Relaxed point defects in Ca2InN (Cmcm)

Each is one defect in a periodic cell, named by the atoms that it adds and removes. Nearby atoms may have rearranged, and its site needn't be the most stable one. Unless it was free, the lattice is the bulk crystal's, which may come from another functional.

One In vacancy (Ca24In11N12), relaxed in PBEsol:
47
Lattice="0 0 9.8775 5.1728 -10.0249 0 20.6912 -20.0498 0" pbc="T T T"
Ca 22.405 -24.444 1.235
In 19.087 -20.83 1.235
Ca 13.787 -17.649 1.235
Ca 17.25 -17.649 1.235
N 12.072 -16.066 1.235
N 15.518 -16.083 1.235
Ca 10.346 -14.45 1.235
Ca 13.804 -14.42 1.235
In 6.777 -10.805 1.235
Ca 5.173 -7.622 1.235
N 3.447 -6.041 1.235
In 15.518 -19.352 3.638
N 10.346 -13.977 3.649
N 22.414 -24.07 3.708
Ca 20.691 -22.488 3.709
In 18.952 -19.276 3.693
Ca 12.066 -15.671 3.702
Ca 15.518 -15.695 3.703
N 13.795 -14.045 3.708
Ca 8.595 -12.444 3.696
Ca 12.096 -12.444 3.696
In 6.912 -9.251 3.693
Ca 3.452 -5.646 3.702
Ca 22.409 -24.434 6.173
In 18.974 -20.854 6.173
Ca 13.763 -17.63 6.173
Ca 17.274 -17.63 6.173
N 15.518 -16.098 6.173
N 12.056 -16.032 6.173
Ca 10.346 -14.378 6.173
Ca 13.801 -14.409 6.173
In 6.89 -10.829 6.173
In 10.346 -10.821 6.173
Ca 5.173 -7.596 6.173
N 3.463 -6.007 6.173
N 22.414 -24.07 8.638
Ca 20.691 -22.488 8.638
Ca 12.066 -15.671 8.645
Ca 15.518 -15.695 8.644
N 13.795 -14.045 8.638
Ca 3.452 -5.646 8.645
In 15.518 -19.352 8.709
In 18.952 -19.276 8.654
N 10.346 -13.977 8.698
Ca 8.595 -12.444 8.651
Ca 12.096 -12.444 8.651
In 6.912 -9.251 8.654
